Relaxed structures from a DFT study of Ge on Si's site next to interstitial Na in SiO2 (P3221)

They can include metastable forms, forms that only their symmetry keeps from distorting, and reference structures, such as a clean host or a free molecule. Many lattices were held, and may come from another functional. Learned potentials proposed many of the starting structures, and made any amorphous part.

A supercell with the defect (1 Ge, 1 Na, 96 O and 47 Si atoms, charge +1), relaxed in r2SCAN:
145
Lattice="-12.2981 4.2602 0 -2.4596 -12.7805 0 7.3788 4.2602 10.8321" pbc="T T T"
Si -6.06 -10.521 0.001
Si -6.084 -1.989 0.002
Si -1.164 -2 0
Si -8.512 2.303 0.013
Si -8.452 -6.338 0.095
Si -3.675 -6.212 0.062
O -2.138 -6.029 0.524
O -4.59 -10.264 0.627
O -11.874 -5.897 0.559
O -9.534 -1.817 0.622
O -4.613 -1.778 0.629
O -11.985 2.499 0.598
O -7.045 2.522 0.644
O -7.005 -6.16 0.759
O -12.008 -2.601 1.063
O -9.514 -6.832 1.204
O -7.066 -2.532 1.168
O -2.155 -2.476 1.187
O -9.51 1.805 1.181
O -4.586 1.768 1.185
O -2.174 -11.044 1.264
O -4.53 -6.663 1.354
Si -1.159 -6.555 1.707
Si -10.989 -6.52 1.781
Si -8.526 -2.287 1.807
Si -3.629 -2.268 1.813
Si -10.997 1.993 1.772
Si -6.051 2.011 1.814
Si -3.661 -10.765 1.851
Si -6.014 -6.534 1.974
O -11.657 -7.879 2.333
O -1.735 -7.929 2.329
O -11.471 0.567 2.362
O -9.058 -3.661 2.461
O -4.153 -3.65 2.463
O -6.579 0.631 2.463
O -1.779 0.651 2.475
O -6.461 -7.931 2.642
O -1.062 -5.441 2.873
O 1.271 -1.148 2.942
O -3.593 -9.648 3.015
O -10.915 -5.446 2.984
O -8.438 -1.157 2.963
O -3.603 -1.159 2.993
O -5.985 3.14 2.968
O -6.042 -5.362 3.09
Si -0.134 -4.289 3.517
Si -10.105 4.296 3.53
Si -2.615 -8.487 3.569
Si -10.004 -4.274 3.62
Si -7.527 0.007 3.613
Si -2.683 -0.006 3.639
Si -7.529 -8.535 3.697
Si -5.05 -4.231 3.677
O -1.048 -3.093 4.099
O -3.521 -7.323 4.214
O -10.971 -3.131 4.22
O -8.5 1.146 4.222
O 1.287 1.191 4.193
O -8.474 -7.361 4.27
O -3.641 1.089 4.341
O -5.913 -3.054 4.367
O -1.625 -9.063 4.711
O 0.749 -4.887 4.732
O -9.155 3.682 4.68
O -9.076 -4.859 4.807
O -4.094 -4.844 4.825
O -6.589 -0.568 4.814
O -1.714 -0.63 4.775
O -4.257 3.579 4.931
Si -1.14 -2.037 5.312
Si -8.617 2.317 5.325
Si -3.592 -6.256 5.424
Si 1.281 -6.265 5.38
Si -8.541 -6.243 5.438
Si 1.301 2.314 5.358
Si -6.063 -1.93 5.505
Si -3.736 2.179 5.526
O -7.15 2.663 5.92
O -9.538 -1.771 5.989
O 0.277 -1.778 6.027
O 2.767 2.467 6.009
O -7.073 -6.007 6.067
O -2.14 -6.037 6.078
O -2.308 2.379 6.23
O -4.654 -1.642 6.299
O -2.163 -2.661 6.403
O -4.614 -6.81 6.549
O 2.746 -2.443 6.546
O 0.273 1.869 6.517
O 0.323 -6.756 6.585
O -7.074 6.024 6.607
O -7.092 -2.401 6.659
O -4.814 1.651 6.651
Si -6.067 -6.561 7.203
Si -1.134 -6.531 7.239
Si -3.502 -2.371 7.213
Si -8.603 -2.256 7.211
Si 1.283 -2.246 7.202
Si 3.743 1.989 7.208
Si -6.293 2.131 7.154
Si -1.134 2.008 7.271
O 3.203 -7.915 7.834
O -4.076 -3.729 7.838
O 0.796 -3.641 7.849
O -6.979 0.795 7.791
O -4.166 4.844 7.832
O -1.65 -7.913 7.89
O 3.227 0.604 7.859
O -1.444 0.574 7.955
Na -5.024 -0.106 8.234
O -6.133 3.187 8.344
O -5.962 -5.473 8.394
O -1.072 -5.402 8.396
O 3.641 -5.398 8.395
O -3.209 -1.294 8.412
O 1.331 -1.127 8.369
O -1.09 3.14 8.42
O 3.777 3.117 8.368
Si 2.273 -8.535 9.008
Si -5.052 -4.3 9.003
Si -0.124 -4.263 9.026
Si 4.494 -4.188 9.006
Si 2.264 0.019 9.02
Si -5.1 4.244 9.003
Si -2.343 -0.089 9.1
Si -0.148 4.288 9.056
O -6.036 -3.113 9.503
O -3.452 0.993 9.626
O 1.336 1.191 9.628
O 1.364 -7.382 9.673
O -1.045 -3.111 9.686
O -6.002 5.368 9.705
O -1.079 5.459 9.664
O 3.582 -3.129 9.777
O -6.606 -0.484 9.981
O -4.143 3.502 10.072
O 0.807 -4.874 10.194
O -4.139 -4.826 10.225
O 3.16 -0.591 10.226
O 5.686 3.623 10.157
O 0.756 3.674 10.247
O -1.5 -0.628 10.342
Ge -6.097 -1.958 10.801
Si -3.587 2.167 10.773
